Relaxed surfaces of HgBe4Te5 (C222)

Miller indices refer to the conventional cell with roughly a = 5.8 Å, b = 29.0 Å, c = 5.8 Å. A slab's termination, or an adsorbate's site, needn't be the most stable one. Unless it was free, the lattice is the bulk crystal's, which may come from another functional.

A (150) slab (24 Be, 6 Hg and 30 Te atoms), relaxed in r2SCAN+rVV10 with the first 20 atoms held:
60
Lattice="5.821 0 0 0 20.5634 0 0 0 24.8333" pbc="T T F"
Te 4.212 14.364 11.243
Te 4.266 2.065 11.328
Be 2.91 12.267 11.394
Be 2.91 0 11.465
Be 2.91 4.119 11.471
Be 2.91 8.296 11.535
Te 4.426 10.282 11.465
Be 2.91 16.445 11.459
Te 4.266 18.498 11.601
Te 4.212 6.199 11.687
Te 1.395 8.224 13.521
Be 0 10.25 13.491
Te 1.609 12.114 13.491
Hg 0 14.323 13.452
Te 1.555 16.585 13.513
Be 0 18.505 13.521
Te 1.555 20.425 13.53
Hg 0 2.124 13.591
Te 1.609 4.333 13.551
Be 0 6.197 13.551
Te 4.068 6.177 6.949
Te 3.998 18.497 6.882
Te 4.49 2.062 7.293
Te 4.437 14.362 7.27
Te 4.473 10.291 7.358
Be 3.261 0.041 7.817
Be 3.267 4.081 7.844
Be 3.234 16.393 7.808
Be 3.281 8.262 7.86
Be 3.317 12.327 7.941
Hg 5.624 18.489 9.131
Hg 5.627 6.235 9.262
Be 5.797 14.335 9.327
Te 1.514 0.122 9.444
Be 5.819 2.066 9.373
Be 0.01 10.305 9.407
Te 1.411 12.316 9.429
Te 1.493 16.281 9.434
Te 1.507 4.011 9.461
Te 1.562 8.406 9.49
Te 4.208 10.242 15.38
Be 2.884 8.161 15.538
Te 4.221 18.513 15.452
Be 2.852 0.004 15.644
Te 4.404 6.183 15.555
Be 2.893 12.31 15.619
Be 2.884 16.44 15.618
Be 2.914 4.194 15.656
Te 4.256 14.373 15.737
Te 4.177 2.084 15.801
Be 0.359 2.132 17.06
Be 0.428 6.142 17.051
Be 0.409 14.363 17.068
Hg 0.395 10.158 17.212
Hg 0.377 18.534 17.32
Te 1.472 4.135 17.641
Te 1.814 7.915 17.736
Te 1.68 12.487 17.737
Te 1.67 0.296 17.782
Te 1.701 16.222 17.758

A (101) slab (40 Be, 10 Hg and 50 Te atoms), relaxed in r2SCAN+rVV10:
100
Lattice="8.2305 0 0 0 29.0681 0 0 0 22.9" pbc="T T F"
Te 8.227 1.041 6.834
Te 8.214 24.301 6.797
Te 4.311 13.222 7.241
Te 8.042 13.222 7.242
Te 8.009 19.214 7.242
Te 4.111 1.516 7.273
Te 0.014 7.121 7.323
Te 4.093 7.221 7.26
Te 4.337 19.236 7.293
Te 4.126 24.715 7.307
Be 2.092 0.284 7.777
Be 6.132 0.282 7.78
Hg 2.061 11.822 7.752
Hg 2.057 17.872 7.769
Be 6.173 23.51 7.818
Be 2.053 23.553 7.783
Be 2.097 6.078 7.891
Be 6.126 6.111 7.894
Be 6.177 11.939 7.902
Be 6.177 17.905 7.945
Hg 0.002 2.607 9.123
Te 6.177 9.875 9.133
Hg 0.002 25.859 9.09
Te 6.175 15.855 9.2
Be 4.112 26.108 9.345
Be 4.114 2.799 9.377
Te 6.034 4.307 9.432
Be 4.122 8.489 9.368
Be 8.228 8.488 9.361
Be 0 14.448 9.355
Be 4.12 14.447 9.355
Be 0.004 20.405 9.365
Be 4.112 20.433 9.411
Te 2.038 21.814 9.409
Te 2.172 27.602 9.393
Te 6.058 27.598 9.396
Te 2.196 4.315 9.459
Te 2.061 15.807 9.525
Te 6.195 21.806 9.499
Te 2.059 9.834 9.585
Te 4.117 1.237 11.327
Te 4.104 24.577 11.305
Be 2.058 5.745 11.45
Be 6.174 5.683 11.45
Te 8.185 7.123 11.435
Hg 6.174 11.4 11.45
Be 2.058 11.498 11.45
Te 3.981 13.091 11.45
Be 2.058 17.402 11.45
Hg 6.174 17.474 11.45
Te 0.196 19.05 11.438
Be 2.058 23.195 11.45
Be 6.174 23.251 11.45
Be 2.058 28.937 11.45
Be 6.174 28.936 11.45
Te 4.162 7.123 11.465
Te 0.136 13.091 11.45
Te 3.92 19.05 11.462
Te 0 1.237 11.573
Te 0.013 24.577 11.595
Te 2.057 9.834 13.315
Te 1.921 4.315 13.441
Te 2.056 15.807 13.375
Te 6.152 21.806 13.401
Be 0.003 2.799 13.523
Te 6.314 4.307 13.468
Be 4.12 8.488 13.539
Be 8.225 8.489 13.532
Be 4.117 14.448 13.545
Be 8.228 14.447 13.545
Be 0.005 20.433 13.489
Be 4.113 20.405 13.535
Te 2.079 21.814 13.491
Te 1.945 27.602 13.507
Te 6.289 27.598 13.504
Be 0.004 26.108 13.555
Te 6.172 15.855 13.7
Hg 4.114 2.607 13.777
Te 6.171 9.875 13.767
Hg 4.115 25.859 13.81
Be 2.02 6.078 15.009
Be 6.221 6.111 15.006
Be 6.171 11.939 14.998
Be 6.171 17.905 14.955
Be 2.025 0.284 15.123
Be 6.216 0.282 15.12
Hg 2.055 11.822 15.148
Hg 2.06 17.872 15.131
Be 6.174 23.51 15.082
Be 2.064 23.553 15.117
Te 0.005 1.516 15.627
Te 4.103 7.121 15.577
Te 0.024 7.221 15.64
Te 8.01 19.236 15.607
Te 8.222 24.715 15.593
Te 4.305 13.222 15.658
Te 8.037 13.222 15.659
Te 4.338 19.214 15.658
Te 4.12 1.041 16.066
Te 4.133 24.301 16.103

A (170) slab (32 Be, 8 Hg and 40 Te atoms), relaxed in r2SCAN+rVV10 with the first 40 atoms held:
80
Lattice="5.821 0 0 0 25.02 0 0 0 29.3975" pbc="T T F"
Te 1.395 11.172 11.444
Be 2.91 23.682 11.444
Te 4.266 0.721 11.649
Be 0 13.175 11.747
Be 2.91 2.723 12.127
Te 1.609 15.014 12.054
Hg 0 17.2 12.378
Te 4.212 4.74 12.682
Te 1.555 19.421 12.81
Be 2.91 6.833 12.878
Te 4.426 8.804 13.134
Be 0 21.314 13.134
Be 2.91 10.774 13.391
Te 1.555 23.206 13.458
Te 4.212 12.867 13.586
Hg 0 0.407 13.89
Be 2.91 14.884 14.141
Te 1.609 2.593 14.215
Be 0 4.432 14.521
Te 4.266 16.886 14.62
Te 1.395 6.435 14.824
Be 2.91 18.945 14.824
Te 4.266 21.005 15.029
Be 0 8.439 15.127
Te 1.609 10.278 15.434
Be 2.91 23.007 15.507
Hg 0 12.463 15.758
Te 4.212 0.004 16.062
Te 1.555 14.685 16.19
Be 2.91 2.097 16.258
Te 4.426 4.067 16.514
Be 0 16.577 16.514
Be 2.91 6.037 16.771
Te 1.555 18.469 16.838
Te 4.212 8.131 16.966
Hg 0 20.691 17.27
Be 2.91 10.147 17.521
Te 1.609 22.876 17.595
Be 0 24.715 17.901
Te 4.266 12.15 18
Te 2.018 12.188 7.294
Hg 0.164 10.421 7.867
Te 1.52 15.89 8.037
Be 0.548 13.795 8.304
Te 1.667 19.681 8.545
Be 0.373 17.749 8.963
Te 4.126 9.232 9.261
Hg 0.393 21.91 9.386
Te 1.731 24.25 9.354
Be 3.006 11.453 9.508
Te 4.472 13.495 9.748
Te 1.712 2.876 9.98
Be 2.941 15.476 10.003
Te 4.187 17.588 10.197
Be 0.422 0.932 10.338
Be 2.853 19.619 10.705
Hg 0.374 5.047 10.841
Te 1.666 7.409 10.822
Be 5.804 9.123 11.151
Te 4.232 21.609 11.224
Te 1.424 1.712 18.173
Be 2.881 14.408 18.234
Be 3.333 18.345 18.438
Be 0.014 3.681 18.529
Te 4.49 16.264 18.593
Te 1.573 5.559 18.768
Be 3.371 22.443 19.14
Hg 5.614 7.637 19.339
Te 1.56 9.854 19.498
Be 3.337 1.428 19.632
Te 4.195 20.262 19.587
Be 0.164 11.871 19.881
Te 4.52 24.381 19.977
Te 1.464 13.937 20.215
Be 3.284 5.371 20.396
Be 3.215 12.451 20.395
Te 4.491 3.321 20.555
Be 3.391 9.409 21.007
Te 4.107 7.228 21.651
Te 4.585 11.295 21.869
